Relaxed structures from a DFT study of WCl6 adsorbed on bare Co(0001)

They can include metastable forms and reference structures, such as a clean host or a free molecule. Learned potentials proposed many of the starting structures, and made any amorphous part.

A slab (6 Cl, 64 Co and 1 W atoms, net moment 114.6 μB), relaxed in r2SCAN+rVV10 with the first 32 atoms held:
71
Lattice="9.8533 0 0 -4.9267 8.5332 0 0 0 27" pbc="T T F"
Co 0 1.422 5
Co 2.463 1.422 5
Co 4.927 1.422 5
Co 7.39 1.422 5
Co -1.232 3.555 5
Co 1.232 3.555 5
Co 3.695 3.555 5
Co 6.158 3.555 5
Co -2.463 5.689 5
Co 0 5.689 5
Co 2.463 5.689 5
Co 4.927 5.689 5
Co -3.695 7.822 5
Co -1.232 7.822 5
Co 1.232 7.822 5
Co 3.695 7.822 5
Co 1.232 0.711 7.001
Co 3.695 0.711 7.001
Co 6.158 0.711 7.001
Co 8.622 0.711 7.001
Co 0 2.844 7.001
Co 2.463 2.844 7.001
Co 4.927 2.844 7.001
Co 7.39 2.844 7.001
Co -1.232 4.978 7.001
Co 1.232 4.978 7.001
Co 3.695 4.978 7.001
Co 6.158 4.978 7.001
Co -2.463 7.111 7.001
Co 0 7.111 7.001
Co 2.463 7.111 7.001
Co 4.927 7.111 7.001
Co 7.376 1.429 9.05
Co 6.126 3.548 9.035
Co 1.202 3.577 9.044
Co 4.873 5.724 9.027
Co -0.025 1.437 9.07
Co 2.436 1.431 9.052
Co 4.888 1.457 9.07
Co -1.256 3.578 9.07
Co 3.687 3.582 9.079
Co -2.469 5.713 9.05
Co -0.031 5.712 9.09
Co 2.436 5.705 9.077
Co -3.722 7.832 9.062
Co -1.248 7.84 9.075
Co 1.201 7.83 9.058
Co 3.663 7.842 9.082
Co 6.129 0.735 10.944
Co 2.468 2.851 10.933
Co 7.341 2.855 10.94
Co 6.127 5.001 10.893
Co 1.231 0.713 10.996
Co 8.56 0.705 11.035
Co 3.672 0.761 11.007
Co 0.006 2.866 11.009
Co 1.192 4.963 11.002
Co 3.695 4.994 11.044
Co -0.04 7.142 11.014
Co 4.92 7.115 10.986
Co 2.418 7.171 11.032
Co 4.916 2.889 11.113
Co -1.218 4.937 11.071
Co -2.521 7.111 11.058
Cl 0.004 1.404 12.837
Cl 2.371 5.7 12.849
W -3.076 5.619 13.018
Cl -1.461 7.667 13.068
Cl 5.558 3.583 13.448
Cl -1.098 4.516 13.53
Cl 5.334 6.867 14.253

A slab (6 Cl, 64 Co and 1 W atoms, net moment 113.8 μB), relaxed in r2SCAN+rVV10 with the first 32 atoms held:
71
Lattice="9.8533 0 0 -4.9267 8.5332 0 0 0 27" pbc="T T F"
Co 0 1.422 5
Co 2.463 1.422 5
Co 4.927 1.422 5
Co 7.39 1.422 5
Co -1.232 3.555 5
Co 1.232 3.555 5
Co 3.695 3.555 5
Co 6.158 3.555 5
Co -2.463 5.689 5
Co 0 5.689 5
Co 2.463 5.689 5
Co 4.927 5.689 5
Co -3.695 7.822 5
Co -1.232 7.822 5
Co 1.232 7.822 5
Co 3.695 7.822 5
Co 1.232 0.711 7.001
Co 3.695 0.711 7.001
Co 6.158 0.711 7.001
Co 8.622 0.711 7.001
Co 0 2.844 7.001
Co 2.463 2.844 7.001
Co 4.927 2.844 7.001
Co 7.39 2.844 7.001
Co -1.232 4.978 7.001
Co 1.232 4.978 7.001
Co 3.695 4.978 7.001
Co 6.158 4.978 7.001
Co -2.463 7.111 7.001
Co 0 7.111 7.001
Co 2.463 7.111 7.001
Co 4.927 7.111 7.001
Co 7.355 1.436 9.034
Co -1.261 3.578 9.041
Co 6.119 3.577 9.034
Co 2.421 5.706 9.031
Co 4.888 5.709 9.035
Co 3.659 7.839 9.037
Co -0.023 1.435 9.056
Co 2.448 1.448 9.133
Co 4.892 1.442 9.073
Co 1.208 3.564 9.073
Co 3.643 3.559 9.062
Co -2.498 5.719 9.054
Co -0.038 5.725 9.076
Co -3.72 7.846 9.072
Co 1.173 7.836 9.064
Co -1.252 7.853 9.132
Co 8.577 0.729 10.941
Co 7.377 2.869 10.939
Co 3.658 4.989 10.939
Co 6.122 4.977 10.94
Co 2.424 7.12 10.939
Co 1.182 0.744 11.033
Co 6.182 0.693 10.982
Co -0.044 2.856 10.972
Co 4.889 2.921 10.979
Co -1.272 4.982 10.97
Co 1.209 4.998 10.952
Co -2.487 7.097 11.031
Co 4.836 7.093 10.975
Co 3.659 0.722 11.118
Co 2.393 2.869 11.134
Co -0.04 7.09 11.139
Cl 5.178 1.603 12.817
Cl -3.828 7.763 12.856
Cl 2.034 2.549 13.501
Cl -0.485 6.945 13.514
W 3.201 0.458 13.901
Cl 4.503 1.234 15.635
Cl -3.062 8.221 15.627

A slab (6 Cl, 64 Co and 1 W atoms, net moment 114.2 μB), relaxed in r2SCAN+rVV10 with the first 32 atoms held:
71
Lattice="9.8533 0 0 -4.9267 8.5332 0 0 0 27" pbc="T T F"
Co 0 1.422 5
Co 2.463 1.422 5
Co 4.927 1.422 5
Co 7.39 1.422 5
Co -1.232 3.555 5
Co 1.232 3.555 5
Co 3.695 3.555 5
Co 6.158 3.555 5
Co -2.463 5.689 5
Co 0 5.689 5
Co 2.463 5.689 5
Co 4.927 5.689 5
Co -3.695 7.822 5
Co -1.232 7.822 5
Co 1.232 7.822 5
Co 3.695 7.822 5
Co 1.232 0.711 7.001
Co 3.695 0.711 7.001
Co 6.158 0.711 7.001
Co 8.622 0.711 7.001
Co 0 2.844 7.001
Co 2.463 2.844 7.001
Co 4.927 2.844 7.001
Co 7.39 2.844 7.001
Co -1.232 4.978 7.001
Co 1.232 4.978 7.001
Co 3.695 4.978 7.001
Co 6.158 4.978 7.001
Co -2.463 7.111 7.001
Co 0 7.111 7.001
Co 2.463 7.111 7.001
Co 4.927 7.111 7.001
Co 4.887 1.445 9.04
Co 7.359 1.438 9.049
Co -1.271 3.58 9.035
Co 1.191 3.58 9.035
Co 6.118 3.59 9.049
Co -0.04 5.711 9.037
Co -0.038 1.434 9.068
Co 2.415 1.439 9.05
Co 3.655 3.589 9.05
Co -2.513 5.718 9.07
Co 2.436 5.718 9.072
Co 4.887 5.724 9.133
Co -3.746 7.838 9.133
Co -1.283 7.839 9.051
Co 1.202 7.839 9.051
Co 3.667 7.838 9.132
Co 2.416 2.87 10.95
Co 7.368 2.87 10.943
Co -0.035 7.117 10.949
Co 3.674 0.738 10.953
Co 6.108 0.739 10.952
Co 1.209 0.781 11.04
Co 8.574 0.786 11.034
Co 4.892 2.847 10.952
Co -0.033 2.872 10.953
Co -1.259 4.995 10.954
Co 1.196 4.997 10.956
Co 3.626 4.957 11.045
Co 6.166 4.957 11.036
Co -2.447 7.114 11.041
Co 2.376 7.12 11.044
Co 4.886 7.128 11.219
Cl 4.919 5.143 13.031
Cl -3.352 8.058 13.031
Cl 3.205 8.137 13.033
W 4.862 7.099 14.661
Cl 3.075 6.074 15.591
Cl -3.298 6.141 15.831
Cl -0.049 0.503 15.851

A slab (6 Cl, 64 Co and 1 W atoms, net moment 114.8 μB), relaxed in r2SCAN+rVV10 with the first 32 atoms held:
71
Lattice="9.8533 0 0 -4.9267 8.5332 0 0 0 27" pbc="T T F"
Co 0 1.422 5
Co 2.463 1.422 5
Co 4.927 1.422 5
Co 7.39 1.422 5
Co -1.232 3.555 5
Co 1.232 3.555 5
Co 3.695 3.555 5
Co 6.158 3.555 5
Co -2.463 5.689 5
Co 0 5.689 5
Co 2.463 5.689 5
Co 4.927 5.689 5
Co -3.695 7.822 5
Co -1.232 7.822 5
Co 1.232 7.822 5
Co 3.695 7.822 5
Co 1.232 0.711 7.001
Co 3.695 0.711 7.001
Co 6.158 0.711 7.001
Co 8.622 0.711 7.001
Co 0 2.844 7.001
Co 2.463 2.844 7.001
Co 4.927 2.844 7.001
Co 7.39 2.844 7.001
Co -1.232 4.978 7.001
Co 1.232 4.978 7.001
Co 3.695 4.978 7.001
Co 6.158 4.978 7.001
Co -2.463 7.111 7.001
Co 0 7.111 7.001
Co 2.463 7.111 7.001
Co 4.927 7.111 7.001
Co 2.453 1.436 9.049
Co 7.349 1.436 9.039
Co 1.198 3.552 9.018
Co 6.121 3.568 9.034
Co -3.713 7.834 9.027
Co 3.674 7.846 9.05
Co 4.895 1.439 9.074
Co -0.026 1.453 9.053
Co -1.247 3.579 9.1
Co 3.662 3.594 9.076
Co -2.459 5.685 9.077
Co -0.039 5.703 9.102
Co 2.461 5.719 9.057
Co 4.892 5.705 9.065
Co -1.242 7.847 9.072
Co 1.196 7.824 9.079
Co 1.213 0.731 10.942
Co 8.608 0.737 10.935
Co 1.271 4.955 10.932
Co 6.14 5 10.938
Co -2.494 7.131 10.948
Co 4.93 7.143 10.95
Co 3.626 0.721 11.027
Co 6.143 0.717 11.013
Co 2.402 2.869 10.96
Co 4.898 2.885 10.99
Co 7.338 2.851 10.952
Co -0.043 7.085 11.046
Co 2.458 7.184 11.024
Co -0.007 2.853 11.069
Co 3.72 4.981 11.126
Co -1.275 5.024 11.263
Cl 4.857 1.47 12.839
Cl -1.456 3.225 12.902
W 1.895 5.518 13.064
Cl -0.372 6.402 13.335
Cl 2.624 7.764 13.336
Cl 4.23 4.988 13.396
Cl 1.437 3.794 14.486

A slab (6 Cl, 64 Co and 1 W atoms, net moment 113.8 μB), relaxed in r2SCAN+rVV10 with the first 32 atoms held:
71
Lattice="9.8533 0 0 -4.9267 8.5332 0 0 0 27" pbc="T T F"
Co 0 1.422 5
Co 2.463 1.422 5
Co 4.927 1.422 5
Co 7.39 1.422 5
Co -1.232 3.555 5
Co 1.232 3.555 5
Co 3.695 3.555 5
Co 6.158 3.555 5
Co -2.463 5.689 5
Co 0 5.689 5
Co 2.463 5.689 5
Co 4.927 5.689 5
Co -3.695 7.822 5
Co -1.232 7.822 5
Co 1.232 7.822 5
Co 3.695 7.822 5
Co 1.232 0.711 7.001
Co 3.695 0.711 7.001
Co 6.158 0.711 7.001
Co 8.622 0.711 7.001
Co 0 2.844 7.001
Co 2.463 2.844 7.001
Co 4.927 2.844 7.001
Co 7.39 2.844 7.001
Co -1.232 4.978 7.001
Co 1.232 4.978 7.001
Co 3.695 4.978 7.001
Co 6.158 4.978 7.001
Co -2.463 7.111 7.001
Co 0 7.111 7.001
Co 2.463 7.111 7.001
Co 4.927 7.111 7.001
Co 4.888 1.448 9.038
Co -2.494 5.706 9.048
Co 2.423 5.706 9.047
Co 4.89 5.708 9.037
Co 1.189 7.842 9.049
Co -3.728 7.851 9.047
Co 3.655 7.85 9.046
Co -0.036 1.437 9.084
Co 2.418 1.459 9.079
Co 7.36 1.458 9.076
Co -1.272 3.567 9.099
Co 1.2 3.568 9.098
Co 3.646 3.567 9.071
Co 6.134 3.568 9.069
Co -0.036 5.708 9.071
Co -1.264 7.842 9.051
Co -2.506 7.137 10.947
Co 2.443 7.138 10.948
Co 4.895 7.104 10.947
Co 1.245 0.698 11.023
Co 3.667 0.733 10.955
Co 6.123 0.731 10.955
Co 8.544 0.701 11.019
Co -0.03 2.863 11.012
Co 4.896 2.856 10.959
Co -1.288 5.005 11.007
Co 1.227 5.004 11.006
Co 3.667 5.007 10.961
Co 6.125 5.007 10.962
Co -0.031 7.177 11.014
Co 2.449 2.877 11.099
Co 7.342 2.881 11.1
Cl -0.038 1.058 12.916
Cl -0.024 5.641 12.909
Cl 2.196 3.272 13.578
Cl 7.589 3.283 13.567
W -0.036 3.244 14.315
Cl -0.044 1.66 15.93
Cl -0.034 4.836 15.938

A slab (6 Cl, 64 Co and 1 W atoms, net moment 102.4 μB), relaxed in rev-vdW-DF2 with the first 32 atoms held:
71
Lattice="9.8918 0 0 -4.9459 8.5665 0 0 0 27.1053" pbc="T T F"
Co 0 1.428 5.019
Co 2.473 1.428 5.019
Co 4.946 1.428 5.019
Co 7.419 1.428 5.019
Co -1.237 3.569 5.019
Co 1.237 3.569 5.019
Co 3.709 3.569 5.019
Co 6.182 3.569 5.019
Co -2.473 5.711 5.019
Co 0 5.711 5.019
Co 2.473 5.711 5.019
Co 4.946 5.711 5.019
Co -3.709 7.853 5.019
Co -1.237 7.853 5.019
Co 1.237 7.853 5.019
Co 3.709 7.853 5.019
Co 1.237 0.714 7.028
Co 3.709 0.714 7.028
Co 6.182 0.714 7.028
Co 8.656 0.714 7.028
Co 0 2.855 7.028
Co 2.473 2.855 7.028
Co 4.946 2.855 7.028
Co 7.419 2.855 7.028
Co -1.237 4.997 7.028
Co 1.237 4.997 7.028
Co 3.709 4.997 7.028
Co 6.182 4.997 7.028
Co -2.473 7.139 7.028
Co 0 7.139 7.028
Co 2.473 7.139 7.028
Co 4.946 7.139 7.028
Co -2.465 5.71 9.044
Co 4.946 5.712 9.043
Co 0.006 1.411 9.111
Co 2.476 1.409 9.113
Co 4.936 1.422 9.079
Co 7.438 1.421 9.081
Co -1.23 3.562 9.055
Co 1.241 3.562 9.068
Co 3.71 3.561 9.057
Co 6.186 3.561 9.053
Co 0.007 5.714 9.05
Co 2.476 5.714 9.051
Co -3.706 7.854 9.07
Co -1.235 7.867 9.072
Co 1.241 7.856 9.052
Co 3.718 7.87 9.073
Co 6.187 0.708 10.987
Co -0.015 2.867 11.014
Co 2.489 2.864 11.02
Co 4.955 2.869 10.995
Co 7.413 2.87 10.993
Co -1.244 5.008 10.969
Co 3.723 5.006 10.97
Co 6.185 4.973 10.967
Co 1.239 5.054 11.003
Co -2.428 7.112 10.996
Co 0.009 7.144 10.983
Co 2.473 7.145 10.984
Co 4.906 7.113 10.998
Co 1.239 0.72 11.132
Co 3.739 0.737 11.131
Co 8.634 0.74 11.134
Cl -3.701 7.407 12.849
Cl 1.231 3.609 12.853
Cl 3.646 1.075 13.485
Cl 8.762 1.118 13.491
W 1.26 1.144 13.826
Cl 1.35 2.677 15.582
Cl -3.749 8.226 15.614

A slab (6 Cl, 64 Co and 1 W atoms, net moment 104.5 μB), relaxed in vdW-DF2 with the first 32 atoms held:
71
Lattice="10.2031 0 0 -5.1016 8.8362 0 0 0 27.9585" pbc="T T F"
Co 0 1.472 5.178
Co 2.55 1.472 5.178
Co 5.102 1.472 5.178
Co 7.652 1.472 5.178
Co -1.276 3.681 5.178
Co 1.276 3.681 5.178
Co 3.826 3.681 5.178
Co 6.377 3.681 5.178
Co -2.55 5.891 5.178
Co 0 5.891 5.178
Co 2.55 5.891 5.178
Co 5.102 5.891 5.178
Co -3.826 8.1 5.178
Co -1.276 8.1 5.178
Co 1.276 8.1 5.178
Co 3.826 8.1 5.178
Co 1.276 0.736 7.249
Co 3.826 0.736 7.249
Co 6.377 0.736 7.249
Co 8.928 0.736 7.249
Co 0 2.945 7.249
Co 2.55 2.945 7.249
Co 5.102 2.945 7.249
Co 7.652 2.945 7.249
Co -1.276 5.155 7.249
Co 1.276 5.155 7.249
Co 3.826 5.155 7.249
Co 6.377 5.155 7.249
Co -2.55 7.363 7.249
Co 0 7.363 7.249
Co 2.55 7.363 7.249
Co 5.102 7.363 7.249
Co 5.116 1.468 9.344
Co 6.389 3.673 9.335
Co 0.012 5.884 9.344
Co 2.567 5.886 9.341
Co 1.289 8.097 9.341
Co -0.01 1.471 9.381
Co 2.568 1.478 9.351
Co 7.677 1.457 9.371
Co -1.258 3.672 9.351
Co 1.289 3.666 9.376
Co 3.83 3.668 9.356
Co -2.537 5.893 9.363
Co 5.111 5.891 9.352
Co -3.814 8.082 9.369
Co -1.274 8.086 9.357
Co 3.852 8.103 9.384
Co 1.298 0.726 11.292
Co 3.864 0.731 11.334
Co 6.364 0.726 11.337
Co 5.11 2.936 11.344
Co 7.654 2.95 11.335
Co 3.831 5.147 11.33
Co 6.387 5.105 11.322
Co -1.265 5.159 11.335
Co 1.286 5.194 11.327
Co 0.009 7.363 11.343
Co 2.548 7.353 11.337
Co 8.904 0.732 11.448
Co 2.584 2.933 11.414
Co 0.001 2.977 11.392
Co 5.094 7.323 11.4
Co -2.511 7.355 11.421
Cl 1.24 2.836 13.542
Cl -3.861 7.524 13.539
Cl 8.841 0.761 13.98
W 0.727 0.761 15.233
Cl 3.033 0.761 15.433
Cl 0.132 2.436 16.712
Cl 5.233 7.919 16.71

The free adsorbate (6 Cl and 1 W atoms), relaxed in rev-vdW-DF2:
7
pbc="F F F"
W 0 0 0
Cl -0.651 -0.163 2.203
Cl 0.651 0.163 -2.203
Cl 0.384 -2.27 -0.052
Cl 2.174 0.351 0.673
Cl -2.174 -0.351 -0.673
Cl -0.383 2.27 0.052

The free adsorbate (6 Cl and 1 W atoms), relaxed in vdW-DF2:
7
pbc="F F F"
W 0 0 0
Cl -0.664 -0.165 2.244
Cl 0.664 0.165 -2.244
Cl 0.391 -2.313 -0.054
Cl 2.215 0.358 0.685
Cl -2.215 -0.358 -0.685
Cl -0.391 2.313 0.054

A slab (6 Cl, 64 Co and 1 W atoms, net moment 102 μB), relaxed in rev-vdW-DF2 with the first 32 atoms held:
71
Lattice="9.8918 0 0 -4.9459 8.5665 0 0 0 27.1053" pbc="T T F"
Co 0 1.428 5.019
Co 2.473 1.428 5.019
Co 4.946 1.428 5.019
Co 7.419 1.428 5.019
Co -1.237 3.569 5.019
Co 1.237 3.569 5.019
Co 3.709 3.569 5.019
Co 6.182 3.569 5.019
Co -2.473 5.711 5.019
Co 0 5.711 5.019
Co 2.473 5.711 5.019
Co 4.946 5.711 5.019
Co -3.709 7.853 5.019
Co -1.237 7.853 5.019
Co 1.237 7.853 5.019
Co 3.709 7.853 5.019
Co 1.237 0.714 7.028
Co 3.709 0.714 7.028
Co 6.182 0.714 7.028
Co 8.656 0.714 7.028
Co 0 2.855 7.028
Co 2.473 2.855 7.028
Co 4.946 2.855 7.028
Co 7.419 2.855 7.028
Co -1.237 4.997 7.028
Co 1.237 4.997 7.028
Co 3.709 4.997 7.028
Co 6.182 4.997 7.028
Co -2.473 7.139 7.028
Co 0 7.139 7.028
Co 2.473 7.139 7.028
Co 4.946 7.139 7.028
Co 6.18 3.573 9.049
Co -0.004 5.666 9.003
Co -1.271 7.873 9.036
Co 1.265 7.873 9.02
Co 0.004 1.423 9.085
Co 2.485 1.423 9.105
Co 4.951 1.411 9.079
Co 7.431 1.427 9.055
Co -1.232 3.577 9.069
Co 1.24 3.555 9.085
Co 3.701 3.566 9.063
Co -2.472 5.706 9.075
Co 2.476 5.707 9.061
Co 4.946 5.71 9.071
Co -3.707 7.852 9.09
Co 3.728 7.852 9.063
Co 0.026 7.121 10.829
Co 1.225 0.704 11.05
Co 8.642 0.695 11.02
Co 4.941 2.842 10.971
Co -0.033 2.876 11.03
Co 2.471 2.865 11.046
Co 7.414 2.876 10.959
Co 1.238 5.02 11
Co 3.681 4.985 11.025
Co 6.178 4.969 11.021
Co -2.451 7.14 11.033
Co 2.451 7.128 11.009
Co 4.94 7.143 11.033
Co 3.753 0.71 11.098
Co 6.213 0.729 11.074
Co -1.238 5.028 11.052
Cl 1.121 2.193 12.875
Cl 4.909 5.695 12.861
W 0.475 7.575 12.94
Cl 7.295 0.588 13.202
Cl -1.557 6.188 13.211
Cl 4.063 0.826 13.56
Cl 1.598 5.907 14.057

A slab (6 Cl, 64 Co and 1 W atoms, net moment 104.4 μB), relaxed in vdW-DF2 with the first 32 atoms held:
71
Lattice="10.2031 0 0 -5.1016 8.8362 0 0 0 27.9585" pbc="T T F"
Co 0 1.472 5.178
Co 2.55 1.472 5.178
Co 5.102 1.472 5.178
Co 7.652 1.472 5.178
Co -1.276 3.681 5.178
Co 1.276 3.681 5.178
Co 3.826 3.681 5.178
Co 6.377 3.681 5.178
Co -2.55 5.891 5.178
Co 0 5.891 5.178
Co 2.55 5.891 5.178
Co 5.102 5.891 5.178
Co -3.826 8.1 5.178
Co -1.276 8.1 5.178
Co 1.276 8.1 5.178
Co 3.826 8.1 5.178
Co 1.276 0.736 7.249
Co 3.826 0.736 7.249
Co 6.377 0.736 7.249
Co 8.928 0.736 7.249
Co 0 2.945 7.249
Co 2.55 2.945 7.249
Co 5.102 2.945 7.249
Co 7.652 2.945 7.249
Co -1.276 5.155 7.249
Co 1.276 5.155 7.249
Co 3.826 5.155 7.249
Co 6.377 5.155 7.249
Co -2.55 7.363 7.249
Co 0 7.363 7.249
Co 2.55 7.363 7.249
Co 5.102 7.363 7.249
Co 5.123 1.461 9.345
Co 7.642 1.461 9.348
Co 3.824 3.68 9.348
Co 6.383 3.691 9.337
Co 2.567 5.88 9.331
Co -1.273 8.091 9.323
Co 3.843 8.087 9.346
Co 0.008 1.474 9.36
Co 2.554 1.475 9.356
Co -1.26 3.691 9.361
Co 1.281 3.672 9.372
Co -2.539 5.874 9.367
Co -0.011 5.885 9.354
Co 5.113 5.887 9.369
Co -3.83 8.098 9.354
Co 1.277 8.11 9.354
Co 3.838 0.722 11.298
Co 8.909 0.718 11.31
Co 5.102 2.917 11.302
Co 7.649 2.936 11.302
Co 1.299 5.178 11.31
Co -2.529 7.389 11.312
Co 2.539 7.364 11.308
Co 1.265 0.723 11.379
Co -0.025 2.934 11.38
Co 2.582 2.949 11.39
Co -1.283 5.13 11.441
Co 3.807 5.134 11.373
Co 6.402 5.119 11.373
Co 0.005 7.359 11.426
Co 5.099 7.398 11.388
Co 6.391 0.752 11.46
Cl 1.266 2.267 13.305
Cl 5.15 5.893 13.29
W -0.06 7.291 13.646
Cl -1.241 5.149 13.94
Cl 6.223 0.589 13.994
Cl 1.843 6.207 14.494
Cl -2.006 8.323 14.467
